Relaxed surfaces of NC3Sc2Ta2 (I4/mmm)

Miller indices refer to the conventional cell with roughly a = 4.5 Å, c = 9.0 Å. A slab's termination, or an adsorbate's site, needn't be the most stable one. Unless it was free, the lattice is the bulk crystal's, which may come from another functional.

A (001) slab (9 C, 3 N, 6 Sc and 6 Ta atoms), relaxed in r2SCAN with the first 8 atoms held:
24
Lattice="4.4954 0 0 0 4.4954 0 0 0 26.1442" pbc="T T F"
Ta 2.248 2.248 11.936
Ta 0 0 11.996
C 2.248 0 11.966
C 0 2.248 11.966
C 0 0 14.209
Sc 2.248 0 14.209
Sc 0 2.248 14.209
N 2.248 2.248 14.209
C 2.248 0 7.408
C 0 2.248 7.408
Ta 0 0 7.618
Ta 2.248 2.248 7.613
N 0 0 9.614
Sc 2.248 0 9.739
Sc 0 2.248 9.739
C 2.248 2.248 9.667
Ta 0 0 16.427
C 2.248 0 16.473
C 0 2.248 16.473
Ta 2.248 2.248 16.523
N 0 0 18.625
C 2.248 2.248 18.59
Sc 2.248 0 18.708
Sc 0 2.248 18.708

A (100) slab (15 C, 5 N, 10 Sc and 10 Ta atoms), relaxed in r2SCAN:
40
Lattice="4.4954 0 0 0 8.9712 0 0 0 23.8908" pbc="T T F"
N 0 0 7.425
Sc 2.248 0 7.414
C 0 4.486 7.411
C 2.248 2.236 7.49
Sc 2.248 4.486 7.457
C 2.248 6.736 7.49
Ta 0 2.251 7.617
Ta 0 6.72 7.617
Sc 0 0 9.738
C 2.248 0 9.693
C 0 2.244 9.668
Ta 2.248 2.207 9.725
Sc 0 4.486 9.717
N 2.248 4.486 9.697
C 0 6.727 9.668
Ta 2.248 6.764 9.725
N 0 0 11.945
Sc 2.248 0 11.945
C 2.248 2.242 11.945
Ta 0 2.281 11.945
C 0 4.486 11.945
Sc 2.248 4.486 11.945
Ta 0 6.69 11.945
C 2.248 6.73 11.945
Sc 0 0 14.152
C 2.248 0 14.198
C 0 2.244 14.223
Ta 2.248 2.207 14.166
Sc 0 4.486 14.174
N 2.248 4.486 14.194
C 0 6.727 14.223
Ta 2.248 6.764 14.166
Ta 0 2.251 16.273
Ta 0 6.72 16.273
C 2.248 2.236 16.4
Sc 2.248 4.486 16.433
C 2.248 6.736 16.4
N 0 0 16.466
Sc 2.248 0 16.477
C 0 4.486 16.48
